Relaxed structures from a DFT study of these cases:
- an O vacancy with added Cl near the interface of amorphous SiO2 on amorphous InGaZnO4 (model 2)
- an O vacancy near the interface of amorphous SiO2 on amorphous InGaZnO4 (model 2)

They can include metastable forms and reference structures, such as a clean host or a free molecule. Learned potentials proposed many of the starting structures, and made any amorphous part.

A periodic cell (ClGa20In20O149Si35Zn20, charge +1), relaxed in r2SCAN:
245
Lattice="11 0 0 0 11 0 0 0 26.7144" pbc="T T T"
O 6.86 1.273 0.042
In 8.25 5.481 0.013
O 3.541 9.081 0.106
Zn 8.921 1.028 0.192
O 7.146 3.754 0.529
Zn 10.589 3.387 0.617
O 6.761 6.801 0.708
Zn 5.714 10.992 0.76
O 6.662 9.343 0.925
O 9.665 10.448 1.019
Ga 2.538 10.549 1.127
Zn 2.698 7.562 1.211
Cl 9.772 7.63 1.3
O 9.404 2.264 1.707
Zn 2.226 2.622 1.699
O 4.018 6.259 1.697
O 4.2 0.048 1.818
O 1.449 9.191 1.781
O 1.569 0.885 2.12
O 0.785 4.104 2.072
O 8.972 5.158 2.057
Zn 10.928 5.966 2.393
In 8.211 9.425 2.406
Zn 10.507 0.724 2.455
In 7.87 3.34 2.634
In 5.782 6.666 2.589
O 3.416 3.343 2.947
O 1.579 6.817 2.887
In 2.96 5.303 3.287
O 6.538 2.003 3.454
O 7.515 7.63 3.473
Ga 4.583 10.249 3.478
Ga 1.608 8.56 3.611
O 8.899 10.945 3.58
O 6.756 5.063 3.67
O 3.515 8.772 3.719
Ga 8.519 5.906 3.8
O 6.401 10.171 3.752
Zn 4.731 2.412 3.983
In 0.107 3.567 4.01
Zn 1.909 0.77 4.237
O 0.163 1.58 4.268
O 10.189 6.476 4.329
O 9.119 3.954 4.415
O 4.49 6.314 4.436
O 3.853 0.618 4.483
Ga 7.304 0.715 4.559
O 0.887 9.979 4.594
O 1.587 4.652 5.123
Zn 10.047 0.057 5.202
Zn 6.894 8.635 5.186
Ga 5.745 5.151 5.351
O 4.538 3.68 5.538
O 1.775 7.756 5.521
Ga 3.709 7.757 5.471
O 8.635 1.339 5.751
O 5.042 9.037 5.96
O 8.393 9.518 6.047
Ga 2.788 3.615 6.184
In 0.243 6.319 6.171
O 6.644 6.743 6.154
O 6.179 0.946 6.265
O 2.385 1.794 6.3
O 7.012 4.226 6.444
Ga 1.088 9.459 6.45
In 4.273 0.098 6.525
In 9.024 3.266 6.48
O 0.008 10.956 6.936
O 3.959 6.687 7.025
O 9.528 5.324 7.094
O 2.7 9.845 7.241
Zn 6.167 2.681 7.319
Zn 7.885 0.419 7.379
Ga 0.894 1.478 7.419
O 10.928 3.046 7.406
Ga 7.727 5.805 7.351
O 10.874 8.296 7.434
Zn 5.545 7.748 7.511
Ga 9.054 8.828 7.586
O 2.822 4.12 7.936
O 8.038 2.299 8.182
O 1.068 6.077 8.206
Ga 2.978 5.974 8.381
O 8.201 7.405 8.38
O 4.41 0.624 8.59
Zn 0.128 4.436 8.784
O 8.377 10.123 8.775
Zn 3.34 2.49 8.887
O 5.396 3.057 9.032
O 1.665 1.42 9.09
O 7.204 5.231 9.087
O 5.414 8.756 9.055
Ga 0.662 7.814 9.237
In 3.528 9.716 9.176
O 2.574 7.741 9.541
O 4.197 5.776 9.805
Ga 8.73 6.162 9.831
Ga 8.602 2.705 9.866
Ga 5.662 4.644 9.937
O 0.506 9.578 10.021
Zn 9.823 10.56 10.042
O 9.965 1.497 10.158
O 9.505 4.378 10.173
O 10.332 7.072 10.245
In 7.012 8.917 10.333
In 5.263 1.332 10.456
Ga 0.697 1.967 10.529
O 1.038 3.81 10.785
O 3.665 2.617 10.861
O 7.351 2.144 11.128
Ga 3.714 7.079 11.136
O 3.491 10.59 11.062
O 7.887 7.101 11.192
O 6.09 10.616 11.317
O 8.718 9.724 11.523
Ga 2.73 3.912 11.655
In 1.567 10.106 11.74
O 5.899 4.73 11.766
Zn 10.575 4.658 11.936
O 5.32 7.869 11.861
O 0.912 1.094 12.11
O 2.99 5.678 12.225
In 9.661 7.938 12.261
O 2.715 8.258 12.273
In 7.617 0.378 12.467
Zn 6.921 3.381 12.694
In 6.696 6.401 12.786
In 4.392 9.639 12.77
O 10.788 6.292 12.852
Zn 1.475 7.034 13.168
O 0.306 9.062 13.288
O 2.566 3.42 13.422
O 6.173 1.828 13.491
O 8.088 4.732 13.527
O 10.342 3.453 13.607
O 9 0.721 13.847
O 8.17 7.579 13.835
O 2.45 10.478 13.796
In 0.95 2.089 13.909
O 5.627 10.464 14.186
In 3.471 5.064 14.261
O 5.279 6.217 14.404
Si 1.141 9.847 14.48
Si 9.177 4.092 14.577
Si 5.617 0.977 14.765
O 0.179 0.066 14.997
O 2.176 6.493 15.066
Si 9.535 10.983 15.148
O 4.158 1.512 15.237
O 8.976 9.495 15.338
O 8.297 3.023 15.425
Si 8.171 8.108 15.364
O 4.027 8.235 15.601
O 1.652 2.464 15.747
O 9.857 5.012 15.746
Si 5.301 7.236 15.703
O 1.43 8.9 15.747
O 6.603 8.149 15.797
Si 2.523 7.757 16.041
O 6.608 1.137 16.051
Si 3.178 2.401 16.146
O 3.895 3.973 16.143
O 9.204 0.792 16.497
Si 7.991 1.855 16.495
O 8.869 7.233 16.508
O 5.099 6.219 16.948
Si 9.4 5.829 17.075
Si 4.654 4.743 17.42
O 2.551 7.501 17.619
O 3.196 1.951 17.684
O 5.915 3.886 17.864
O 8.234 5.064 17.897
O 7.977 2.42 18.004
O 10.564 6.153 18.149
O 0.765 0.782 18.38
Si 7.401 3.83 18.513
O 3.62 4.841 18.63
Si 2.03 1.77 18.783
O 1.401 3.186 19.246
Si 2.565 7.922 19.181
O 9.86 9.775 19.209
O 2.98 9.461 19.431
Si 10.85 0.051 19.517
Si 10.852 6.549 19.701
O 1.114 7.547 19.761
O 2.879 1.077 19.984
O 3.629 7.051 20.009
O 7.373 3.862 20.124
Si 3.792 5.46 20.126
O 9.92 1.14 20.303
O 9.673 7.425 20.41
O 0.134 5.157 20.504
Si 2.534 10.591 20.513
Si 1.266 3.997 20.64
Si 9.276 8.991 20.552
O 0.936 10.499 20.599
O 5.267 5.265 20.675
O 7.68 9.055 20.899
O 2.667 4.732 21.02
Si 6.488 4.473 21.337
Si 9.378 0.595 21.738
O 7.755 0.554 21.834
O 0.986 2.873 21.771
O 9.793 9.981 21.793
O 3.135 10.429 21.98
Si 7.218 10.028 22.144
O 5.835 3.3 22.235
O 7.349 5.51 22.198
O 5.625 9.912 22.22
O 10.021 1.513 22.899
Si 4.383 10.612 22.962
Si 0.442 2.256 23.144
O 4.8 1.132 23.293
O 9.577 4.967 23.421
O 8.83 7.409 23.373
Si 8.24 5.896 23.482
Si 5.241 2.648 23.563
O 7.79 9.729 23.643
O 1.362 1.206 23.999
O 3.888 3.375 24.156
O 0.443 3.451 24.223
O 0.89 5.988 24.303
Si 8.836 8.705 24.345
O 3.974 9.926 24.361
Si 10.742 4.86 24.506
O 6.385 2.785 24.719
O 3.175 7.38 24.732
O 10.267 9.271 24.78
O 7.468 5.647 24.856
Si 4.006 8.647 25.334
Si 2.041 6.4 25.361
O 5.557 8.198 25.441
Si 1.158 1.291 25.615
Si 3.403 3.534 25.687
O 8.142 8.256 25.763
O 2.757 4.999 25.912
O 10.185 4.829 26.057
O 10.704 1.741 26.158
O 2.263 2.429 26.239
O 1.566 10.842 26.237
Si 6.263 2.759 26.333
Si 6.733 8.144 26.513
O 4.67 3.079 26.64
O 1.326 7.222 26.554
In 0.127 9.213 26.63

A periodic cell (ClGa20In20O149Si35Zn20, charge +1), relaxed in HSE06:
245
Lattice="11 0 0 0 11 0 0 0 26.7144" pbc="T T T"
In 8.2 5.414 0.03
O 1.474 6.831 0.024
In 10.976 9.318 -0.002
O 3.534 9.074 0.08
Zn 8.829 0.99 0.203
O 7.112 3.676 0.498
Zn 10.509 3.264 0.554
O 6.769 6.785 0.706
Zn 5.656 10.933 0.751
O 6.65 9.317 0.937
O 9.565 10.439 1.086
Ga 2.491 10.525 1.116
Zn 2.842 7.618 1.278
Cl 9.827 7.561 1.32
Zn 0.485 5.931 1.476
O 9.321 2.239 1.69
Zn 2.239 2.602 1.666
O 1.416 9.131 1.728
O 4.148 0.011 1.813
O 4.082 6.256 1.763
O 0.769 4.031 1.895
O 8.901 5.144 2.027
O 1.526 0.87 2.064
Zn 10.447 0.78 2.498
In 8.157 9.456 2.467
In 5.852 6.668 2.615
In 7.872 3.393 2.677
O 3.373 3.377 2.929
O 1.558 6.745 2.913
In 3.039 5.344 3.384
O 6.535 2.069 3.474
O 7.514 7.694 3.462
Ga 4.543 10.257 3.505
Ga 1.531 8.503 3.616
O 8.879 10.972 3.619
O 6.826 5.129 3.716
Ga 8.664 5.973 3.748
O 3.455 8.785 3.681
O 6.37 10.231 3.736
In 0.177 3.7 3.903
Zn 4.707 2.456 3.974
Zn 1.881 0.762 4.165
O 0.198 1.7 4.213
O 9.228 4.058 4.4
O 3.817 0.651 4.47
O 4.538 6.395 4.465
O 0.867 9.999 4.55
Ga 7.269 0.76 4.576
O 10.03 6.788 4.588
O 1.618 4.688 5.097
Zn 10.066 0.19 5.196
Zn 6.888 8.656 5.212
Ga 5.795 5.206 5.359
O 4.525 3.786 5.471
O 1.76 7.808 5.516
Ga 3.692 7.82 5.473
O 8.614 1.418 5.729
O 5.014 9.105 5.925
O 8.294 9.62 6.135
Ga 2.806 3.676 6.192
In 0.194 6.417 6.214
O 6.633 6.782 6.211
O 6.152 1.002 6.265
O 2.456 1.854 6.362
Ga 1.089 9.516 6.43
In 4.235 0.19 6.536
In 9.056 3.311 6.452
O 7.043 4.259 6.45
O 0.048 0.039 6.886
O 3.913 6.789 7.043
O 9.535 5.314 7.202
O 2.693 9.905 7.246
Zn 7.883 0.433 7.365
Ga 0.934 1.538 7.433
Zn 6.226 2.717 7.357
O 10.944 3.078 7.377
Ga 7.733 5.833 7.381
Zn 5.515 7.807 7.516
O 10.873 8.389 7.461
Ga 9.041 8.873 7.609
O 2.86 4.197 7.928
O 8.076 2.322 8.181
O 1.047 6.136 8.198
Ga 2.957 6.04 8.394
O 8.224 7.431 8.384
O 4.407 0.658 8.608
Zn 10.981 4.535 8.695
O 8.383 10.155 8.815
Zn 3.332 2.57 8.913
O 5.408 3.099 9.044
O 1.661 1.497 9.116
O 7.183 5.29 9.111
O 5.421 8.808 9.067
In 3.535 9.75 9.178
Ga 0.649 7.877 9.261
O 2.556 7.788 9.552
O 4.185 5.83 9.816
Ga 8.604 2.732 9.877
Ga 8.713 6.214 9.854
Ga 5.644 4.691 9.953
O 0.496 9.624 10.066
Zn 9.813 10.601 10.087
O 9.964 1.539 10.204
O 9.491 4.418 10.179
O 10.318 7.122 10.258
In 7.009 8.975 10.347
In 5.261 1.369 10.449
Ga 0.692 2.013 10.563
O 3.705 2.682 10.881
O 1.043 3.827 10.877
O 7.348 2.176 11.134
O 3.481 10.599 11.066
Ga 3.703 7.105 11.162
O 7.87 7.158 11.209
O 6.087 10.667 11.319
O 8.7 9.757 11.557
Ga 2.731 3.929 11.706
O 5.908 4.78 11.778
In 1.569 10.136 11.766
O 5.303 7.901 11.885
Zn 10.579 4.693 11.951
O 0.931 1.125 12.136
O 3.002 5.698 12.257
In 9.644 7.975 12.282
O 2.705 8.284 12.282
In 7.608 0.42 12.474
Zn 6.904 3.413 12.701
O 10.772 6.337 12.85
In 6.684 6.442 12.799
In 4.384 9.667 12.765
Zn 1.459 7.071 13.19
O 0.31 9.078 13.312
O 6.189 1.845 13.509
O 2.592 3.45 13.474
O 10.337 3.463 13.62
O 8.077 4.739 13.563
O 2.447 10.49 13.81
O 8.971 0.694 13.879
In 0.956 2.129 13.921
O 8.156 7.595 13.857
O 5.599 10.486 14.185
In 3.476 5.107 14.286
O 5.283 6.244 14.434
Si 1.142 9.867 14.499
Si 9.172 4.09 14.591
Si 5.618 0.992 14.771
O 0.171 0.077 15.011
O 2.181 6.529 15.073
O 4.168 1.547 15.239
Si 9.533 10.971 15.17
O 8.313 3.013 15.447
Si 8.173 8.106 15.389
O 9 9.476 15.373
O 4.037 8.251 15.646
Si 5.307 7.252 15.738
O 1.655 2.462 15.76
O 9.867 5.005 15.752
O 6.611 8.159 15.838
O 1.447 8.929 15.77
O 6.606 1.134 16.058
Si 3.183 2.421 16.148
Si 2.529 7.779 16.059
O 3.885 3.997 16.164
O 9.194 0.773 16.519
Si 7.991 1.842 16.503
O 8.866 7.214 16.52
O 5.096 6.229 16.974
Si 9.417 5.818 17.078
Si 4.665 4.748 17.433
O 2.543 7.481 17.629
O 3.211 1.955 17.681
O 5.94 3.899 17.839
O 8.271 5.048 17.915
O 7.972 2.406 18.012
O 10.591 6.147 18.139
O 0.794 0.764 18.377
Si 7.413 3.825 18.505
O 3.662 4.816 18.668
Si 2.054 1.753 18.778
Si 2.581 7.893 19.188
O 9.907 9.742 19.185
O 1.421 3.156 19.264
O 2.985 9.434 19.422
Si 10.875 0.03 19.503
Si 10.874 6.521 19.691
O 1.144 7.503 19.783
O 2.911 1.052 19.965
O 3.655 7.033 20.015
O 7.365 3.867 20.111
Si 3.802 5.444 20.159
O 9.914 1.107 20.262
O 9.702 7.4 20.399
O 0.129 5.124 20.488
Si 9.307 8.963 20.516
Si 2.555 10.573 20.494
Si 1.266 3.978 20.644
O 0.958 10.503 20.6
O 5.251 5.239 20.765
O 7.712 9.001 20.853
O 2.653 4.729 21.033
Si 6.498 4.432 21.349
Si 9.352 0.565 21.686
O 7.733 0.49 21.771
O 0.968 2.874 21.788
O 9.798 9.963 21.755
O 3.182 10.402 21.946
Si 7.242 9.955 22.103
O 5.887 3.207 22.204
O 7.366 5.447 22.225
O 5.656 9.754 22.197
O 9.966 1.502 22.847
Si 4.435 10.5 22.925
Si 0.389 2.217 23.124
O 4.952 0.983 23.27
O 9.609 4.972 23.438
O 8.823 7.384 23.379
Si 5.315 2.519 23.517
Si 8.253 5.869 23.494
O 7.833 9.712 23.607
O 1.288 1.134 23.956
O 3.915 3.166 24.083
O 0.378 3.371 24.25
Si 8.838 8.678 24.346
O 3.962 9.823 24.306
O 0.95 5.887 24.37
Si 10.75 4.814 24.532
O 6.428 2.728 24.69
O 3.164 7.305 24.803
O 10.277 9.208 24.812
O 7.489 5.625 24.867
Si 4.005 8.591 25.329
Si 2.143 6.211 25.408
O 5.555 8.162 25.457
Si 1.109 1.21 25.57
Si 3.439 3.332 25.608
O 2.908 4.827 25.83
O 8.132 8.275 25.765
O 10.654 1.627 26.134
O 10.187 4.809 26.082
O 2.243 2.316 26.17
O 1.516 10.771 26.21
Si 6.274 2.662 26.298
Si 6.737 8.128 26.525
O 4.668 2.87 26.586
O 6.84 1.174 26.71

A periodic cell (ClGa20In20O149Si35Zn20, charge +1), relaxed in HSE06:
245
Lattice="11 0 0 0 11 0 0 0 26.7144" pbc="T T T"
O 6.845 1.256 0.03
In 8.236 5.452 -0.001
O 3.546 9.091 0.077
Zn 8.92 1.012 0.179
O 7.142 3.733 0.521
Zn 10.575 3.385 0.62
O 6.782 6.793 0.705
Zn 5.704 10.954 0.728
O 6.683 9.327 0.922
O 9.673 10.435 1.012
Ga 2.537 10.559 1.125
Zn 2.722 7.573 1.2
Cl 9.785 7.621 1.285
O 9.384 2.251 1.689
Zn 2.226 2.641 1.709
O 4.048 6.287 1.719
O 4.205 0.025 1.813
O 1.466 9.19 1.775
O 8.961 5.152 2.04
O 1.584 0.895 2.115
O 0.763 4.096 2.082
Zn 10.506 0.732 2.447
Zn 10.959 5.971 2.382
In 8.229 9.418 2.396
In 7.883 3.337 2.631
In 5.816 6.663 2.588
O 3.42 3.375 2.947
O 1.607 6.821 2.893
In 2.997 5.33 3.298
O 6.553 2.021 3.467
O 7.534 7.635 3.464
Ga 4.589 10.263 3.483
Ga 1.633 8.568 3.609
O 8.903 10.927 3.573
O 6.776 5.076 3.674
O 3.527 8.788 3.736
Ga 8.54 5.905 3.774
O 6.404 10.176 3.753
Zn 4.735 2.428 3.984
In 0.128 3.577 4.031
Zn 1.913 0.77 4.237
O 0.17 1.593 4.246
O 10.204 6.458 4.321
O 9.138 3.949 4.398
O 4.514 6.332 4.443
O 3.864 0.626 4.494
Ga 7.307 0.71 4.549
O 0.905 9.98 4.592
O 1.599 4.664 5.121
Zn 10.062 0.074 5.193
Zn 6.905 8.639 5.188
Ga 5.768 5.164 5.351
O 4.55 3.71 5.527
O 1.787 7.77 5.52
Ga 3.724 7.77 5.479
O 8.63 1.332 5.736
O 5.055 9.044 5.971
O 8.389 9.524 6.067
Ga 2.807 3.637 6.184
In 0.266 6.345 6.151
O 6.655 6.737 6.166
O 6.181 0.951 6.272
O 2.392 1.824 6.296
In 9.011 3.252 6.447
O 7.033 4.227 6.444
In 4.289 0.102 6.535
Ga 1.108 9.477 6.452
O 0.038 10.977 6.919
O 3.951 6.716 7.038
O 9.551 5.316 7.084
O 2.718 9.859 7.25
Zn 6.186 2.686 7.332
Zn 7.889 0.406 7.37
Ga 0.906 1.502 7.413
O 10.91 3.045 7.35
Ga 7.746 5.8 7.354
O 10.889 8.318 7.434
Zn 5.549 7.75 7.52
Ga 9.066 8.829 7.593
O 2.855 4.145 7.926
O 8.056 2.297 8.177
O 1.062 6.089 8.184
Ga 2.971 5.99 8.389
O 8.23 7.392 8.361
O 4.408 0.63 8.599
Zn 10.98 4.506 8.659
O 8.386 10.115 8.782
Zn 3.33 2.525 8.91
O 5.409 3.071 9.041
O 1.649 1.478 9.092
O 7.196 5.257 9.088
O 5.43 8.767 9.064
Ga 0.658 7.828 9.243
In 3.547 9.711 9.18
O 2.564 7.746 9.543
O 4.194 5.793 9.813
Ga 8.713 6.189 9.842
Ga 8.607 2.706 9.865
Ga 5.659 4.663 9.942
O 0.498 9.583 10.043
O 9.504 4.392 10.143
Zn 9.816 10.569 10.059
O 9.965 1.508 10.179
O 10.319 7.091 10.242
In 5.273 1.351 10.44
In 7.002 8.947 10.354
Ga 0.691 1.987 10.551
O 3.699 2.64 10.876
O 1.047 3.795 10.878
O 7.357 2.155 11.131
O 3.478 10.564 11.06
Ga 3.705 7.074 11.157
O 7.871 7.13 11.198
O 6.087 10.648 11.308
O 8.699 9.734 11.535
Ga 2.737 3.897 11.701
In 1.562 10.107 11.747
O 5.927 4.755 11.764
Zn 10.589 4.668 11.942
O 5.304 7.879 11.879
O 0.924 1.096 12.124
O 3.007 5.667 12.251
In 9.646 7.953 12.268
O 2.702 8.253 12.275
In 7.604 0.396 12.47
Zn 6.916 3.392 12.702
O 10.773 6.315 12.836
In 6.689 6.418 12.795
In 4.371 9.64 12.77
Zn 1.461 7.043 13.188
O 0.303 9.063 13.292
O 6.184 1.829 13.502
O 2.598 3.42 13.467
O 10.341 3.446 13.62
O 8.083 4.722 13.562
O 8.159 7.582 13.842
O 2.442 10.468 13.796
O 8.965 0.669 13.873
In 0.959 2.104 13.913
O 5.598 10.471 14.171
In 3.474 5.08 14.285
O 5.28 6.223 14.418
Si 1.134 9.847 14.482
Si 9.178 4.074 14.594
Si 5.616 0.975 14.766
O 0.168 0.059 14.998
O 2.179 6.504 15.072
O 4.168 1.523 15.244
Si 9.529 10.952 15.167
O 8.315 2.996 15.445
Si 8.168 8.089 15.377
O 9.004 9.455 15.372
O 4.03 8.233 15.617
Si 5.303 7.238 15.717
O 1.435 8.904 15.747
O 1.658 2.442 15.751
O 9.868 4.988 15.76
O 6.602 8.152 15.809
O 6.608 1.115 16.049
Si 2.525 7.764 16.048
Si 3.182 2.404 16.149
O 3.889 3.979 16.157
O 9.193 0.758 16.514
Si 7.989 1.826 16.503
O 8.839 7.186 16.512
O 5.098 6.217 16.955
Si 9.406 5.803 17.085
Si 4.662 4.74 17.426
O 2.548 7.499 17.621
O 3.206 1.956 17.687
O 5.931 3.889 17.846
O 8.269 5.023 17.923
O 7.959 2.387 18.012
O 10.572 6.159 18.145
O 0.785 0.784 18.382
Si 7.404 3.805 18.516
O 3.647 4.834 18.648
Si 2.046 1.768 18.787
Si 2.574 7.917 19.181
O 9.882 9.778 19.196
O 1.421 3.179 19.26
O 2.988 9.454 19.423
Si 10.87 0.051 19.513
Si 10.862 6.547 19.695
O 1.13 7.535 19.763
O 2.899 1.067 19.978
O 3.643 7.052 20.005
O 7.352 3.843 20.123
Si 3.802 5.464 20.138
O 9.938 1.138 20.292
O 9.69 7.432 20.398
O 0.139 5.153 20.492
Si 9.293 8.996 20.532
Si 2.55 10.585 20.503
Si 1.274 4.002 20.643
O 0.954 10.499 20.594
O 5.266 5.271 20.708
O 7.699 9.061 20.874
O 2.666 4.746 21.024
Si 6.488 4.462 21.341
Si 9.392 0.594 21.722
O 7.774 0.552 21.817
O 0.993 2.889 21.782
O 9.805 9.983 21.772
O 3.158 10.415 21.964
Si 7.244 10.026 22.123
O 5.839 3.288 22.237
O 7.363 5.489 22.194
O 5.652 9.912 22.201
O 10.031 1.51 22.883
Si 4.406 10.599 22.942
Si 0.443 2.258 23.143
O 4.808 1.118 23.285
O 9.585 4.971 23.423
O 8.828 7.401 23.364
Si 8.245 5.89 23.477
Si 5.245 2.632 23.558
O 7.816 9.727 23.621
O 1.359 1.21 24
O 3.893 3.356 24.148
O 0.428 3.443 24.23
O 0.897 5.973 24.311
Si 8.845 8.695 24.333
O 4.004 9.903 24.334
Si 10.741 4.856 24.511
O 6.384 2.77 24.715
O 3.184 7.37 24.717
O 7.473 5.646 24.847
O 10.275 9.245 24.78
Si 4.016 8.635 25.317
Si 2.056 6.392 25.353
O 5.561 8.18 25.45
Si 1.159 1.298 25.613
Si 3.41 3.526 25.674
O 8.143 8.259 25.748
O 2.781 4.996 25.897
O 10.174 4.827 26.055
O 10.709 1.74 26.16
O 2.264 2.435 26.232
O 1.563 10.85 26.237
Si 6.259 2.74 26.326
O 1.351 7.217 26.546
Si 6.747 8.132 26.508
O 4.67 3.069 26.628
In 0.135 9.213 26.623
